Relaxed structures: Fm-3m HfN(100) on P63/mmc Nb2GaC(0001)

5 cells of HfN(100) on 6 of Nb2GaC(0001), with [011] along [11-20]; the film is strained by +1.8% and −2.1% in the plane and +0.2% along its normal. The learned potential PET-MAD placed the film on the substrate, for up to three pairs of terminations. DFT then relaxed up to 6 Å on each side of the interface, with the rest of the substrate held and the rest of the film rigid, and the same atoms of each slab alone.

The interface (12 C, 12 Ga, 30 Hf, 30 N and 24 Nb atoms), relaxed in r2SCAN+rVV10:
108
Lattice="3.1261 0 0 0 16.244 0 0 0 38.4" pbc="T T F"
Ga 0.003 1.801 6.522
Ga 1.566 4.508 6.522
Ga 0.003 7.216 6.522
Ga 1.566 9.923 6.522
Ga 0.003 12.63 6.522
Ga 1.566 15.338 6.522
Nb 1.561 0.902 8.624
Nb 3.124 3.61 8.624
Nb 1.561 6.317 8.624
Nb 3.124 9.024 8.624
Nb 1.561 11.732 8.624
Nb 3.124 14.439 8.624
C 3.123 0 9.849
C 1.56 2.707 9.849
C 3.123 5.414 9.849
C 1.56 8.122 9.849
C 3.123 10.829 9.849
C 1.56 13.536 9.849
Nb 3.124 1.805 11.074
Nb 1.56 4.512 11.074
Nb 3.124 7.219 11.074
Nb 1.56 9.927 11.074
Nb 3.124 12.634 11.074
Nb 1.56 15.341 11.074
Ga 1.563 0.902 13.236
Ga 0 3.61 13.236
Ga 1.563 6.317 13.236
Ga 0 9.024 13.236
Ga 1.563 11.732 13.236
Ga 0 14.439 13.236
Nb 1.55 9.919 15.276
Nb 0.018 12.68 15.338
Nb 3.12 7.18 15.378
Nb 0.001 1.814 15.53
Nb 1.557 4.495 15.497
Nb 1.562 15.373 15.469
C 3.105 10.84 16.435
C 1.565 8.138 16.538
C 1.616 13.518 16.599
C 3.088 5.442 16.709
C 3.084 16.21 16.747
C 1.604 2.704 16.785
Nb 3.124 9.091 17.668
Nb 1.546 11.665 17.656
Nb 1.468 6.432 17.891
Nb 0.087 14.318 17.883
Nb 1.467 0.83 18.003
Nb 0.106 3.654 18.007
Hf 2.231 8.691 20.427
Hf 2.464 11.968 20.404
Hf 2.349 2.213 20.546
Hf 2.372 5.417 20.518
Hf 2.281 15.244 20.507
N 0.816 0.627 20.625
N 0.737 3.808 20.624
N 0.819 7.021 20.62
N 0.734 13.658 20.61
N 0.774 10.322 20.671
N 2.34 2.212 22.792
N 2.342 5.459 22.781
N 2.344 8.708 22.774
Hf 0.777 10.339 22.838
N 2.335 11.963 22.762
Hf 0.763 13.579 22.839
N 2.337 15.21 22.782
Hf 0.787 0.591 22.88
Hf 0.766 3.833 22.884
Hf 0.788 7.086 22.851
N 0.775 0.582 25.134
Hf 2.342 2.211 25.084
N 0.779 3.837 25.136
Hf 2.342 5.465 25.081
N 0.776 7.092 25.121
Hf 2.337 8.71 25.086
N 0.777 10.332 25.127
Hf 2.343 11.959 25.084
N 0.777 13.577 25.115
Hf 2.336 15.201 25.082
Hf 0.777 0.586 27.357
N 2.34 2.21 27.357
Hf 0.777 3.835 27.357
N 2.34 5.459 27.357
Hf 0.777 7.083 27.357
N 2.34 8.708 27.357
Hf 0.777 10.332 27.357
N 2.34 11.957 27.357
Hf 0.777 13.581 27.357
N 2.34 15.205 27.357
N 0.781 0.585 29.63
Hf 2.342 2.209 29.608
N 0.781 3.834 29.63
Hf 2.342 5.457 29.608
N 0.781 7.083 29.63
Hf 2.342 8.706 29.608
N 0.781 10.331 29.63
Hf 2.342 11.955 29.608
N 0.781 13.58 29.63
Hf 2.342 15.204 29.608
Hf 0.782 0.585 31.769
Hf 0.782 3.834 31.769
Hf 0.782 7.083 31.769
Hf 0.782 10.332 31.769
Hf 0.782 13.58 31.769
N 2.347 2.209 31.969
N 2.347 5.458 31.969
N 2.347 8.707 31.969
N 2.347 11.956 31.969
N 2.347 15.204 31.969

The strained slab of Fm-3m HfN(100) alone (30 Hf and 30 N atoms), relaxed in r2SCAN+rVV10:
60
Lattice="3.1261 0 0 0 16.244 0 0 0 25.6" pbc="T T F"
N 0.763 0.594 7.08
N 0.763 3.843 7.08
N 0.763 7.092 7.08
N 0.763 10.341 7.08
N 0.763 13.589 7.08
Hf 2.326 2.219 7.268
Hf 2.326 5.468 7.268
Hf 2.326 8.716 7.268
Hf 2.326 11.965 7.268
Hf 2.326 15.214 7.268
Hf 0.763 0.594 9.447
N 2.326 2.219 9.369
Hf 0.763 3.843 9.447
N 2.326 5.468 9.369
Hf 0.763 7.092 9.447
N 2.326 8.716 9.369
Hf 0.763 10.341 9.447
N 2.326 11.965 9.369
Hf 0.763 13.59 9.447
N 2.326 15.214 9.369
Hf 2.326 2.219 11.609
Hf 2.326 5.468 11.609
Hf 2.326 8.717 11.609
Hf 2.326 11.966 11.609
Hf 2.326 15.214 11.609
N 0.763 0.595 11.72
N 0.763 3.844 11.72
N 0.763 7.093 11.72
N 0.763 10.341 11.72
N 0.763 13.59 11.72
Hf 0.763 0.595 13.922
N 2.326 2.219 13.922
Hf 0.763 3.844 13.922
N 2.326 5.468 13.922
Hf 0.763 7.093 13.922
N 2.326 8.717 13.922
Hf 0.763 10.341 13.922
N 2.326 11.966 13.922
Hf 0.763 13.59 13.922
N 2.326 15.214 13.922
N 0.766 0.594 16.195
Hf 2.328 2.218 16.173
N 0.766 3.843 16.195
Hf 2.328 5.467 16.173
N 0.766 7.092 16.195
Hf 2.328 8.715 16.173
N 0.766 10.341 16.195
Hf 2.328 11.964 16.173
N 0.766 13.589 16.195
Hf 2.328 15.213 16.173
Hf 0.768 0.594 18.334
Hf 0.768 3.843 18.334
Hf 0.768 7.092 18.334
Hf 0.768 10.341 18.334
Hf 0.768 13.589 18.334
N 2.332 2.218 18.534
N 2.332 5.467 18.534
N 2.332 8.716 18.534
N 2.332 11.965 18.534
N 2.332 15.213 18.534

The interface (12 C, 12 Ga, 30 Hf, 30 N and 24 Nb atoms), relaxed in r2SCAN+rVV10:
108
Lattice="3.1261 0 0 0 16.244 0 0 0 40.32" pbc="T T F"
Nb 0.003 1.804 7.379
Nb 1.566 4.512 7.379
Nb 0.003 7.219 7.379
Nb 1.566 9.926 7.379
Nb 0.003 12.634 7.379
Nb 1.566 15.341 7.379
C 0.003 -0.001 8.542
C 1.566 2.706 8.542
C 0.003 5.413 8.542
C 1.566 8.121 8.542
C 0.003 10.828 8.542
C 1.566 13.536 8.542
Nb 1.567 0.903 9.753
Nb 0.004 3.61 9.753
Nb 1.567 6.317 9.753
Nb 0.004 9.025 9.753
Nb 1.567 11.732 9.753
Nb 0.004 14.439 9.753
Ga 0 1.805 11.915
Ga 1.563 4.512 11.915
Ga 0 7.22 11.915
Ga 1.563 9.927 11.915
Ga 0 12.634 11.915
Ga 1.563 15.341 11.915
Nb 1.565 0.906 14.071
Nb 0.001 3.598 14.059
Nb 1.564 6.324 14.054
Nb 0.002 9.035 14.091
Nb 1.565 11.714 14.096
Nb 0.001 14.438 14.056
C 0.002 0.027 15.301
C 1.565 2.7 15.292
C 0.001 5.391 15.267
C 1.565 8.136 15.318
C 1.565 13.536 15.275
C 0.002 10.823 15.354
Nb 0.002 1.835 16.547
Nb 1.564 4.524 16.47
Nb 0.002 7.186 16.475
Nb 0.002 12.671 16.503
Nb 1.565 15.34 16.469
Nb 1.565 9.927 16.586
Ga 1.565 0.627 18.733
Ga 1.566 6.296 18.717
Ga 1.565 11.912 18.728
Ga 0.002 14.43 18.735
Ga 1.569 3.196 18.796
Ga 0.003 8.739 18.77
Hf 1.567 8.312 21.24
Hf 1.567 14.884 21.182
Hf 1.568 1.871 21.371
Hf 1.568 5.098 21.354
Hf 1.568 11.61 21.498
N 0.004 0.249 21.615
N 0.005 3.504 21.625
N 0.004 6.72 21.633
N 0.005 10.029 21.615
N 0.005 13.214 21.652
N 1.568 1.863 23.706
N 1.568 5.117 23.694
N 1.568 8.355 23.693
N 1.568 11.618 23.745
N 1.568 14.872 23.712
Hf 0.004 0.235 23.766
Hf 0.005 3.488 23.794
Hf 0.005 6.739 23.774
Hf 0.004 9.962 23.795
Hf 0.004 13.269 23.794
Hf 1.568 1.87 26.029
Hf 1.568 5.117 26.029
Hf 1.568 8.362 26.039
Hf 1.568 11.617 26.031
N 0.005 0.242 26.062
N 0.005 3.492 26.076
N 0.005 6.743 26.069
N 0.005 9.986 26.073
N 0.005 13.245 26.077
Hf 1.568 14.864 26.05
Hf 0.004 0.244 28.304
N 1.567 1.869 28.304
Hf 0.004 3.493 28.304
N 1.567 5.118 28.304
Hf 0.004 6.742 28.304
N 1.567 8.367 28.304
Hf 0.004 9.991 28.304
N 1.567 11.615 28.304
Hf 0.004 13.24 28.304
N 1.567 14.864 28.304
N 0.008 0.244 30.577
Hf 1.569 1.867 30.555
N 0.008 3.493 30.577
Hf 1.569 5.116 30.555
N 0.008 6.741 30.577
Hf 1.569 8.365 30.555
N 0.008 9.99 30.577
Hf 1.569 11.614 30.555
N 0.008 13.239 30.577
Hf 1.569 14.863 30.555
Hf 0.009 0.244 32.716
Hf 0.009 3.493 32.716
Hf 0.009 6.741 32.716
Hf 0.009 9.99 32.716
Hf 0.009 13.239 32.716
N 1.573 1.868 32.916
N 1.573 5.117 32.916
N 1.573 8.365 32.916
N 1.573 11.614 32.916
N 1.573 14.863 32.916
